Relaxed point defects in ScSb3Te6 (R-3m)

Each is one defect in a periodic cell, named by the atoms that it adds and removes. Nearby atoms may have rearranged, and its site needn't be the most stable one. Unless it was free, the lattice is the bulk crystal's, which may come from another functional.

Rh in place of one Sb atom (RhSb17Sc6Te36), loosely relaxed in r2SCAN+rVV10:
60
Lattice="-4.2428 -2.4496 -10.3865 8.4855 4.8991 -10.3865 12.7283 -7.3487 0" pbc="T T T"
Sc 8.487 -0.006 -19.035
Sb 14.871 -3.684 -18.7
Te 14.745 -6.175 -17.188
Te 8.47 -2.337 -17.215
Te 6.484 1.122 -17.213
Te 12.722 -2.447 -17.038
Te 4.27 2.429 -14.172
Te 12.698 -5.027 -14.009
Te 2.003 -1.153 -13.98
Te 10.466 -1.163 -13.998
Te 14.989 -1.133 -14.044
Te 8.469 2.277 -14.001
Te 8.177 -4.718 -13.782
Te 6.465 -1.518 -13.705
Sb 14.852 -3.665 -12.477
Sb 12.732 0.012 -12.509
Sb 6.368 3.675 -12.472
Sb 8.473 -7.361 -12.427
Sb 2.18 -3.653 -12.425
Sb 10.614 -3.658 -12.416
Sb 4.248 -0.042 -12.42
Sc 12.713 -7.345 -12.192
Sc 8.452 -0.035 -12.162
Rh 6.372 -3.678 -12.063
Te 6.368 -5.986 -10.474
Te 4.408 -2.549 -10.524
Te 8.355 -2.528 -10.482
Te 10.612 -6.13 -10.402
Te 14.84 -6.119 -10.41
Te 0.001 -2.449 -10.403
Te 12.744 -2.439 -10.397
Te 16.976 -2.441 -10.423
Te 6.347 1.236 -10.398
Te 10.61 1.214 -10.429
Te 8.481 4.872 -10.396
Sc 8.482 -4.889 -8.669
Sc 16.953 -4.87 -8.64
Sb 12.724 -4.865 -8.393
Sb -2.145 -1.27 -8.4
Sb 6.346 -1.223 -8.38
Sb 14.848 -1.245 -8.412
Sb 8.5 2.437 -8.397
Sb 4.25 -4.884 -8.345
Sb 2.094 -1.21 -8.304
Sb 10.633 -1.247 -8.331
Te 8.51 -7.196 -6.822
Te 2.001 -3.738 -6.791
Te 6.51 -3.728 -6.825
Te 10.499 -3.741 -6.785
Te 14.953 -3.72 -6.819
Te 4.24 0.154 -6.829
Te -0.004 -0.014 -6.669
Te 8.477 -0.025 -6.66
Te 4.287 -2.439 -3.803
Te 10.488 -6.043 -3.605
Te 14.951 -6.032 -3.637
Te 8.789 -2.39 -3.322
Sb 2.116 -1.23 -2.078
Sc 8.49 -4.854 -1.796
Te 6.362 -3.672 -0.02

Rh in place of one Sb atom (RhSb17Sc6Te36, charge -2), loosely relaxed in r2SCAN+rVV10:
60
Lattice="-4.2428 -2.4496 -10.3865 8.4855 4.8991 -10.3865 12.7283 -7.3487 0" pbc="T T T"
Sc 8.49 -0.002 -19.03
Sb 14.854 -3.669 -18.705
Te 14.75 -6.161 -17.196
Te 8.428 -2.293 -17.233
Te 6.496 1.122 -17.234
Te 12.716 -2.444 -17.034
Te 4.278 2.42 -14.152
Te 12.752 -5.071 -14.019
Te 1.981 -1.141 -13.973
Te 10.467 -1.136 -14.02
Te 14.988 -1.136 -14.029
Te 8.465 2.259 -13.989
Te 8.241 -4.702 -13.823
Te 6.46 -1.543 -13.727
Sb 2.199 -3.697 -12.453
Sb 14.859 -3.683 -12.467
Sb 19.099 -3.65 -12.466
Sb 10.618 -3.644 -12.497
Sb 12.73 0.007 -12.496
Sb 8.489 -7.332 -12.438
Sb 4.245 -0.068 -12.42
Sc 12.717 -7.347 -12.203
Sc 8.442 -0.06 -12.176
Rh 6.362 -3.712 -12.132
Te 6.369 -5.965 -10.489
Te 4.404 -2.569 -10.529
Te 8.347 -2.535 -10.488
Te 10.621 -6.109 -10.404
Te 14.842 -6.122 -10.403
Te 0.007 -2.455 -10.419
Te 12.734 -2.442 -10.383
Te 16.969 -2.427 -10.412
Te 6.343 1.227 -10.408
Te 10.592 1.22 -10.446
Sc 8.477 -4.86 -8.657
Sc 16.942 -4.852 -8.632
Sb 4.264 -4.879 -8.362
Sb 12.759 -4.895 -8.383
Sb -2.144 -1.253 -8.413
Sb 10.563 -1.277 -8.366
Sb 6.331 -1.248 -8.375
Sb 14.79 -1.22 -8.373
Sb 8.485 2.448 -8.406
Sb 2.158 -1.251 -8.339
Te 8.519 -7.175 -6.841
Te 1.993 -3.743 -6.789
Te 6.508 -3.742 -6.81
Te 10.487 -3.727 -6.782
Te 14.967 -3.735 -6.81
Te 4.21 0.208 -6.83
Te -0.008 -0.032 -6.689
Te 8.455 -0.006 -6.665
Te 4.295 -2.442 -3.807
Te 10.485 -6.01 -3.602
Te 14.944 -6.029 -3.649
Te 8.738 -2.428 -3.386
Sb 2.108 -1.23 -2.081
Sc 8.488 -4.819 -1.816
Te 6.363 -3.673 -0.022
Te -0.007 -0.011 -0.033

Rh in place of one Sb atom (RhSb17Sc6Te36, charge -1, atomic moments summing to 0.6 μB), loosely relaxed in r2SCAN+rVV10:
60
Lattice="-4.2428 -2.4496 -10.3865 8.4855 4.8991 -10.3865 12.7283 -7.3487 0" pbc="T T T"
Sc 8.487 -0.005 -19.022
Sb 14.864 -3.675 -18.692
Te 14.751 -6.167 -17.184
Te 8.453 -2.316 -17.211
Te 6.49 1.122 -17.211
Te 12.717 -2.449 -17.028
Te 4.274 2.419 -14.154
Te 12.726 -5.048 -14.003
Te 1.998 -1.152 -13.967
Te 10.467 -1.151 -14.005
Te 14.986 -1.136 -14.032
Te 8.47 2.272 -13.988
Te 8.229 -4.712 -13.781
Te 6.466 -1.532 -13.703
Sb 14.856 -3.674 -12.46
Sb 19.097 -3.666 -12.466
Sb 12.73 0.012 -12.5
Sb 8.479 -7.349 -12.424
Sb 2.196 -3.672 -12.422
Sb 10.624 -3.648 -12.443
Sb 4.25 -0.057 -12.407
Sc 12.717 -7.346 -12.187
Sc 8.45 -0.045 -12.159
Rh 6.368 -3.698 -12.084
Te 6.368 -5.977 -10.472
Te 4.408 -2.559 -10.508
Te 8.352 -2.531 -10.479
Te 10.616 -6.121 -10.397
Te 14.841 -6.12 -10.396
Te 0.006 -2.452 -10.399
Te 12.743 -2.441 -10.383
Te 16.973 -2.434 -10.408
Te 6.347 1.23 -10.391
Te 10.606 1.216 -10.427
Te 8.482 4.877 -10.397
Sc 8.472 -4.872 -8.662
Sc 16.95 -4.862 -8.626
Sb 12.736 -4.877 -8.384
Sb -2.142 -1.264 -8.398
Sb 6.339 -1.237 -8.365
Sb 14.824 -1.24 -8.384
Sb 8.498 2.439 -8.392
Sb 4.253 -4.882 -8.345
Sb 10.604 -1.26 -8.334
Sb 2.124 -1.228 -8.309
Te 8.514 -7.185 -6.827
Te 1.998 -3.74 -6.78
Te 6.508 -3.739 -6.81
Te 10.493 -3.736 -6.776
Te 14.958 -3.728 -6.806
Te 4.227 0.181 -6.818
Te -0.003 -0.026 -6.668
Te 8.467 -0.018 -6.647
Te 4.298 -2.437 -3.791
Te 10.483 -6.03 -3.598
Te 14.949 -6.031 -3.634
Te 8.758 -2.412 -3.344
Sb 2.116 -1.228 -2.066
Sc 8.485 -4.841 -1.799
Te 6.36 -3.675 -0.011
